Relaxed surfaces of Sc2Au (Pnma)

Miller indices refer to the conventional cell with roughly a = 6.6 Å, b = 4.7 Å, c = 8.4 Å. A slab's termination, or an adsorbate's site, needn't be the most stable one. Unless it was free, the lattice is the bulk crystal's, which may come from another functional.

A (210) slab (16 Au and 32 Sc atoms), relaxed in r2SCAN:
48
Lattice="8.334 0 0 0 11.4114 0 0 0 24.2078" pbc="T T F"
Sc 2.697 2.895 7.589
Sc 1.47 8.601 7.589
Au 1.033 0.044 7.721
Au 3.134 5.749 7.721
Sc 0.432 5.394 7.871
Sc 3.735 11.099 7.871
Sc 7.656 2.258 8.13
Sc 4.845 7.964 8.13
Sc 5.627 4.827 8.737
Sc 6.874 10.533 8.737
Au 5.008 1.995 8.762
Au 7.493 7.701 8.762
Au 0.792 3.803 10.035
Au 3.375 9.509 10.035
Sc 1.57 0.951 10.195
Sc 2.597 6.657 10.195
Sc 3.477 3.488 10.637
Sc 0.69 9.194 10.637
Sc 4.819 0.356 10.93
Sc 7.682 6.061 10.93
Sc 6.82 2.914 11.302
Sc 5.681 8.62 11.302
Au 7.525 0.052 11.409
Au 4.976 5.758 11.409
Au 3.358 1.892 12.799
Au 0.809 7.598 12.799
Sc 1.514 4.735 12.906
Sc 2.653 10.441 12.906
Sc 0.652 1.588 13.277
Sc 3.515 7.294 13.277
Sc 4.857 4.161 13.571
Sc 7.643 9.867 13.571
Sc 5.737 0.992 14.013
Sc 6.764 6.698 14.013
Au 7.542 3.846 14.173
Au 4.959 9.552 14.173
Au 3.326 5.654 15.446
Au 0.841 11.36 15.446
Sc 2.707 2.822 15.471
Sc 1.46 8.528 15.471
Sc 0.678 5.391 16.078
Sc 3.489 11.097 16.078
Sc 7.902 2.256 16.336
Sc 4.599 7.961 16.336
Au 5.2 1.9 16.487
Au 7.301 7.606 16.487
Sc 5.637 4.754 16.619
Sc 6.864 10.46 16.619

A (010) slab (12 Au and 24 Sc atoms), relaxed in r2SCAN:
36
Lattice="6.5521 0 0 0 8.334 0 0 0 26.5786" pbc="T T F"
Sc 2.273 0.723 7.435
Sc 5.549 3.444 7.435
Sc 3.212 5.796 7.533
Sc 6.488 6.705 7.533
Au 5.034 0.714 7.691
Au 1.758 3.453 7.691
Sc 0.122 1.591 9.796
Sc 3.398 2.576 9.796
Sc 1.02 4.848 9.839
Au 4.864 4.928 9.751
Au 1.588 7.573 9.751
Sc 4.296 7.653 9.839
Sc 2.251 0.646 12.126
Au 4.959 0.827 12.132
Au 1.683 3.34 12.132
Sc 5.527 3.521 12.126
Sc 3.179 5.701 12.128
Sc 6.455 6.8 12.128
Au 4.869 4.994 14.447
Au 1.593 7.507 14.447
Sc 0.097 1.534 14.45
Sc 3.373 2.633 14.45
Sc 1.025 4.813 14.452
Sc 4.301 7.688 14.452
Sc 2.256 0.681 16.739
Sc 5.532 3.486 16.739
Au 4.964 0.761 16.828
Au 1.688 3.406 16.828
Sc 3.154 5.758 16.783
Sc 6.431 6.743 16.783
Au 4.794 4.881 18.888
Au 1.518 7.62 18.888
Sc 0.064 1.629 19.046
Sc 3.341 2.538 19.046
Sc 1.003 4.89 19.144
Sc 4.279 7.611 19.144

A (100) slab (8 Au and 16 Sc atoms), relaxed in r2SCAN with the first 9 atoms held:
24
Lattice="4.6714 0 0 0 8.334 0 0 0 27.1035" pbc="T T F"
Sc 1.168 0.651 11.837
Au 1.168 3.348 12.42
Au 3.504 7.515 12.518
Sc 3.504 4.818 13.101
Sc 3.504 1.536 14.002
Sc 1.168 6.798 14.212
Sc 1.168 3.516 15.113
Au 1.168 0.819 15.696
Au 3.504 4.986 15.794
Sc 3.504 1.577 7.753
Sc 1.168 6.436 7.859
Sc 1.168 3.433 8.92
Au 3.504 4.961 8.888
Au 1.168 0.644 9.006
Sc 3.504 7.57 9.835
Sc 3.504 2.592 10.822
Sc 1.168 5.701 10.986
Sc 3.504 7.699 16.234
Sc 3.504 2.535 17.209
Sc 1.168 5.731 17.489
Sc 1.168 0.52 18.478
Au 1.168 3.287 18.661
Au 3.504 7.156 18.794
Sc 3.504 4.525 19.603

A (001) slab (8 Au and 16 Sc atoms), relaxed in r2SCAN:
24
Lattice="4.6714 0 0 0 6.5521 0 0 0 30.4731" pbc="T T F"
Sc 3.504 0.181 7.56
Au 1.168 1.498 8.31
Sc 1.168 4.237 8.317
Sc 3.504 2.314 9.703
Au 3.504 5.016 9.701
Sc 1.168 0.053 10.552
Sc 1.168 3.357 11.626
Au 3.504 1.657 12.355
Sc 3.504 5.49 12.51
Sc 1.168 0.985 13.81
Au 1.168 4.837 13.964
Sc 3.504 3.138 14.705
Sc 3.504 6.414 15.769
Au 1.168 1.561 16.509
Sc 1.168 4.261 16.663
Sc 3.504 2.214 17.963
Au 3.504 4.933 18.118
Sc 1.168 0.081 18.847
Sc 1.168 3.329 19.921
Au 3.504 1.739 20.772
Sc 3.504 5.59 20.77
Sc 1.168 0.96 22.156
Au 1.168 4.774 22.163
Sc 3.504 3.457 22.914

A (101) slab (8 Au and 16 Sc atoms), relaxed in r2SCAN with the first 12 atoms held:
24
Lattice="4.6714 0 0 0 10.6012 0 0 0 23.7149" pbc="T T F"
Sc 1.168 9.71 9.671
Au 3.504 4.962 10.102
Sc 1.168 3.386 10.475
Sc 3.504 1.143 10.826
Sc 1.168 6.573 10.991
Au 3.504 8.975 11.114
Au 1.168 1.626 12.601
Sc 3.504 4.028 12.724
Sc 1.168 9.459 12.889
Sc 3.504 7.215 13.24
Au 1.168 5.639 13.613
Sc 3.504 0.892 14.044
Au 1.168 8.293 7.493
Sc 3.504 10.449 7.581
Sc 1.168 5.498 7.9
Sc 3.504 3.039 8.159
Au 1.168 1.524 8.409
Sc 3.504 7.453 8.899
Sc 1.168 3.148 14.816
Au 3.504 9.077 15.306
Sc 1.168 7.562 15.556
Sc 3.504 5.103 15.815
Sc 1.168 0.152 16.134
Au 3.504 2.308 16.222

A (112) slab (16 Au and 32 Sc atoms), relaxed in r2SCAN:
48
Lattice="8.0469 0 0 -2.6231 11.2839 0 0 0 25.0753" pbc="T T F"
Sc -0.308 5.229 7.575
Au 0.84 0.101 7.931
Sc 3.172 2.138 8.045
Au 5.865 3.106 7.954
Sc 2.166 7.36 8.126
Sc 5.357 8.661 8.072
Sc 5.999 0.079 8.583
Sc 0.462 10.042 8.619
Sc 4.713 5.492 8.817
Au 1.99 4.543 8.904
Sc 0.139 2.399 9.132
Au -0.567 7.457 9.129
Au 3.399 8.841 10.045
Sc 5.189 2.773 10.514
Au 3.313 0.665 10.563
Sc -2.006 10.823 10.705
Sc -0.567 5.116 10.841
Sc 2.565 6.281 11.03
Sc 5.561 7.672 11.272
Sc 0.609 8.728 11.441
Sc 2.105 3.042 11.48
Au 7.415 1.856 11.757
Sc 2.922 10.973 11.799
Au 4.774 5.045 11.989
Au 0.65 6.239 13.086
Sc 2.501 0.31 13.276
Au -1.992 9.428 13.319
Sc 4.815 2.556 13.634
Sc 3.319 8.242 13.595
Sc -0.137 3.612 13.803
Sc 2.859 5.003 14.045
Sc 5.991 6.168 14.234
Sc 7.43 0.461 14.37
Au 2.111 10.619 14.513
Sc 0.235 8.511 14.562
Au 2.025 2.443 15.03
Au 5.991 3.826 15.947
Sc 5.285 8.885 15.943
Au 3.434 6.741 16.171
Sc 0.711 5.792 16.258
Sc 4.961 1.242 16.456
Sc -0.575 11.205 16.492
Sc 3.258 3.924 16.949
Sc 0.067 2.623 17.003
Sc 2.252 9.145 17.031
Au -0.442 8.178 17.121
Au 4.584 11.183 17.145
Sc 5.732 6.055 17.5

A (102) slab (24 Au and 48 Sc atoms), relaxed in r2SCAN:
72
Lattice="4.6714 0 0 0 31.0596 0 0 0 25.4671" pbc="T T F"
Sc 3.504 0.263 7.585
Sc 1.168 2.709 7.572
Sc 3.504 5.184 8.152
Sc 3.504 11.8 8.193
Sc 3.504 27.061 8.163
Sc 3.504 20.394 8.274
Sc 3.504 8.581 8.82
Sc 3.504 23.873 8.853
Au 3.504 2.565 9.01
Au 1.168 10.389 9.012
Au 1.168 25.678 8.982
Au 3.504 17.82 9.122
Au 1.168 6.333 9.311
Au 1.168 21.785 9.375
Au 3.504 14.249 9.463
Sc 1.168 16.022 9.529
Au 3.504 29.45 9.463
Sc 1.168 0.302 9.728
Sc 1.168 28.12 10.228
Sc 1.168 12.82 10.251
Sc 1.168 19.235 10.417
Sc 1.168 3.782 10.523
Sc 3.504 6.1 11.039
Sc 1.168 8.497 11.043
Sc 3.504 21.515 11.084
Sc 1.168 23.968 11.121
Sc 3.504 10.772 11.298
Sc 3.504 26.203 11.34
Sc 3.504 1.727 11.65
Sc 3.504 17.279 11.705
Sc 3.504 14.103 12.145
Sc 3.504 29.562 12.17
Au 1.168 15.915 12.365
Au 1.168 0.36 12.503
Au 3.504 8.276 12.625
Au 3.504 23.702 12.668
Au 1.168 11.83 12.799
Au 1.168 27.256 12.842
Au 3.504 4.113 12.964
Au 3.504 19.617 13.102
Sc 1.168 5.97 13.297
Sc 1.168 21.429 13.323
Sc 1.168 2.745 13.817
Sc 1.168 18.253 13.763
Sc 1.168 9.329 14.127
Sc 1.168 24.76 14.169
Sc 3.504 11.564 14.346
Sc 1.168 14.016 14.383
Sc 3.504 27.035 14.424
Sc 1.168 29.432 14.428
Sc 3.504 0.691 14.944
Sc 3.504 16.297 15.05
Sc 3.504 7.412 15.239
Sc 3.504 22.712 15.216
Sc 3.504 4.17 15.739
Sc 3.504 19.51 15.938
Au 1.168 6.082 16.004
Au 1.168 21.283 16.004
Au 3.504 13.747 16.092
Au 3.504 29.199 16.156
Au 1.168 17.712 16.345
Au 1.168 1.908 16.457
Au 3.504 9.854 16.485
Au 3.504 25.143 16.455
Sc 1.168 11.659 16.615
Sc 1.168 26.951 16.647
Sc 1.168 15.138 17.194
Sc 1.168 8.471 17.304
Sc 1.168 23.732 17.274
Sc 1.168 30.348 17.315
Sc 3.504 1.763 17.895
Sc 1.168 4.21 17.882

A (201) slab (16 Au and 32 Sc atoms), relaxed in r2SCAN:
48
Lattice="4.6714 0 0 0 17.9095 0 0 0 27.7856" pbc="T T F"
Au 1.168 17.183 7.735
Sc 3.504 1.039 8.308
Sc 3.504 15.719 8.53
Sc 3.504 8.966 8.952
Sc 1.168 11.51 9.04
Au 3.504 13.04 9.281
Au 1.168 2.476 9.411
Sc 3.504 4.015 9.541
Sc 1.168 6.37 10.108
Sc 1.168 17.769 10.242
Au 1.168 9.105 10.431
Sc 1.168 14.354 10.429
Au 3.504 16.503 11.124
Sc 3.504 11.284 11.344
Sc 3.504 1.415 11.717
Sc 3.504 7.915 11.774
Sc 1.168 3.597 11.886
Au 3.504 5.197 11.986
Au 1.168 12.655 12.632
Sc 3.504 14.245 12.707
Sc 1.168 9.914 13.092
Sc 1.168 16.489 13.064
Au 1.168 1.331 13.478
Sc 1.168 6.485 13.504
Sc 3.504 3.668 14.282
Au 3.504 8.823 14.308
Sc 3.504 0.239 14.694
Sc 3.504 11.573 14.721
Sc 1.168 13.818 15.079
Au 3.504 15.407 15.154
Au 1.168 4.957 15.8
Sc 3.504 6.556 15.9
Sc 1.168 2.238 16.012
Sc 1.168 8.738 16.069
Sc 1.168 16.778 16.441
Au 1.168 11.56 16.662
Au 3.504 1.048 17.354
Sc 3.504 13.709 17.356
Sc 3.504 10.293 17.543
Sc 3.504 3.783 17.677
Sc 1.168 6.138 18.244
Au 3.504 7.677 18.375
Au 1.168 15.023 18.504
Sc 3.504 16.553 18.746
Sc 1.168 1.188 18.834
Sc 1.168 12.344 19.256
Sc 1.168 9.114 19.478
Au 3.504 10.88 20.051

A (013) slab (20 Au and 40 Sc atoms), relaxed in r2SCAN:
60
Lattice="6.5521 0 0 0 16.3051 0 0 0 25.3918" pbc="T T F"
Sc 3.199 7.681 7.527
Sc 0.077 15.834 7.527
Sc 5.423 2.587 7.941
Sc 1.164 5.119 7.858
Sc 4.405 10.739 7.941
Sc 2.112 13.272 7.858
Au 1.639 2.267 7.97
Au 1.637 10.419 7.97
Au 4.938 5.4 8.172
Au 4.89 13.553 8.172
Sc 6.506 8.12 8.373
Sc 3.322 16.273 8.373
Sc 3.179 3.692 9.875
Sc 0.098 11.845 9.875
Au 1.631 6.545 10.153
Au 1.645 14.698 10.153
Sc 0.951 1.197 10.305
Sc 2.325 9.349 10.305
Au 4.8 1.328 10.355
Sc 4.326 6.734 10.415
Au 5.028 9.481 10.355
Sc 5.503 14.886 10.415
Sc 6.447 4.229 10.731
Sc 3.381 12.381 10.731
Sc 0.158 7.805 12.188
Sc 3.118 15.958 12.188
Au 1.566 2.611 12.584
Au 1.71 10.763 12.584
Sc 4.294 2.682 12.728
Sc 2.258 5.348 12.664
Sc 5.534 10.835 12.728
Sc 1.018 13.501 12.664
Au 4.986 5.42 12.808
Au 4.842 13.572 12.808
Sc 6.394 0.225 13.204
Sc 3.434 8.377 13.204
Sc 0.105 3.801 14.66
Sc 3.171 11.954 14.66
Sc 2.226 1.296 14.977
Au 1.752 6.702 15.036
Sc 1.05 9.449 14.977
Au 1.524 14.855 15.036
Sc 5.601 6.833 15.087
Sc 4.227 14.986 15.087
Au 4.921 1.485 15.239
Au 4.907 9.637 15.239
Sc 3.374 4.338 15.517
Sc 6.455 12.491 15.517
Sc 3.23 8.062 17.018
Sc 0.046 16.215 17.018
Au 1.614 2.63 17.22
Au 1.662 10.783 17.22
Au 4.913 5.764 17.422
Au 4.915 13.916 17.422
Sc 5.388 2.911 17.534
Sc 1.129 5.443 17.451
Sc 4.44 11.063 17.534
Sc 2.147 13.596 17.451
Sc 3.353 0.349 17.865
Sc 6.475 8.502 17.865

A (012) slab (16 Au and 32 Sc atoms), relaxed in r2SCAN:
48
Lattice="6.5521 0 0 0 12.5198 0 0 0 26.5214" pbc="T T F"
Sc 1.71 8.2 7.577
Sc 3.549 11.226 7.681
Au 4.471 8.458 7.955
Sc 4.351 5.695 8.088
Au 1.571 5.42 8.196
Sc 3.176 2.55 8.261
Sc 1.031 0.215 9.011
Sc 6.446 3.254 8.984
Au 4.882 0.454 9.224
Au 1.783 10.033 9.544
Sc 5.694 10.138 9.692
Sc 0.088 7.052 9.924
Sc 3.399 7.838 10.512
Sc 2.326 4.77 10.668
Au 5.005 4.909 10.738
Au 1.622 2.021 11.016
Sc 3.247 11.654 11.246
Sc 4.339 2.213 11.258
Sc 6.506 12.357 12.079
Sc 1.084 9.298 12.238
Au 4.924 9.402 12.304
Au 1.723 6.584 12.659
Sc 0.158 3.635 12.818
Sc 5.537 6.698 12.835
Sc 2.261 1.304 13.687
Sc 3.434 4.368 13.703
Au 4.999 1.418 13.863
Au 1.648 11.121 14.218
Sc 4.36 11.225 14.284
Sc 3.23 8.166 14.443
Sc 1.063 5.79 15.264
Sc 6.523 8.869 15.275
Au 4.898 5.982 15.505
Au 1.729 3.094 15.784
Sc 5.602 3.233 15.853
Sc 0.123 0.164 16.009
Sc 3.364 0.951 16.598
Sc 2.418 10.384 16.83
Au 5.059 10.49 16.978
Au 1.606 7.549 17.298
Sc 3.17 4.749 17.538
Sc 4.307 7.788 17.511
Au 4.847 2.583 18.325
Sc 6.452 5.453 18.26
Sc 1.075 2.308 18.434
Au 1.195 12.064 18.566
Sc 0.273 9.296 18.84
Sc 4.986 12.323 18.944
